Relaxed structures: ZrNI on GaS

In the stack, the two sheets are strained by up to about 3% to share a cell.

The stack (Ga14I14N14S14Zr14), relaxed in r2SCAN+rVV10:
70
Lattice="9.6616 0 0 -4.8308 8.3671 0 0 0 29.2258" pbc="T T F"
S 4.141 0.795 7.034
S 0.69 1.993 7.036
S 6.902 3.188 7.034
S 3.449 4.384 7.035
S 0 5.578 7.034
S -3.45 6.773 7.035
S 2.76 7.968 7.035
Ga 0 0 8.077
Ga 6.21 1.194 8.077
Ga 2.76 2.392 8.077
Ga -0.691 3.588 8.074
Ga 5.523 4.782 8.076
Ga 2.068 5.975 8.075
Ga -1.378 7.172 8.075
Ga 6.209 1.192 10.519
Ga 2.761 2.392 10.518
Ga -0.697 3.587 10.514
Ga 5.526 4.783 10.519
Ga 2.071 5.972 10.515
Ga -1.378 7.177 10.516
Ga -4.831 8.366 10.519
S -0.003 5.576 11.547
S 4.139 0.796 11.568
S 0.694 1.994 11.557
S 6.903 3.183 11.565
S 3.452 4.389 11.559
S -3.449 6.772 11.566
S 2.756 7.969 11.562
I 5.834 0.967 15.212
I -0.387 2.164 15.222
I 3.067 3.35 15.222
I 6.52 4.558 15.216
I 0.314 5.75 15.237
I 3.764 6.939 15.215
I -2.45 8.14 15.213
Zr 7.901 0.57 17.446
Zr 1.691 1.764 17.448
Zr 5.139 2.959 17.446
Zr -1.071 4.154 17.449
Zr 2.381 5.35 17.448
Zr 5.831 6.544 17.446
Zr -0.379 7.74 17.448
N 0.311 0.17 17.868
N 3.762 1.364 17.87
N 7.209 2.562 17.871
N 1.001 3.755 17.872
N 4.451 4.95 17.87
N -1.761 6.147 17.871
N 1.692 7.344 17.87
N 7.902 0.57 19.627
N 1.691 1.763 19.628
N 5.14 2.959 19.628
N -1.07 4.154 19.628
N 2.381 5.35 19.627
N 5.829 6.545 19.627
N -0.38 7.74 19.628
Zr 0.31 0.17 20.049
Zr 3.761 1.365 20.052
Zr 7.21 2.561 20.051
Zr 1 3.757 20.051
Zr 4.451 4.95 20.052
Zr -1.761 6.147 20.051
Zr 1.692 7.343 20.05
I 5.831 0.967 22.277
I -0.38 2.162 22.277
I 3.07 3.358 22.278
I 6.521 4.553 22.277
I 0.31 5.748 22.277
I 3.76 6.944 22.277
I -2.451 8.139 22.277
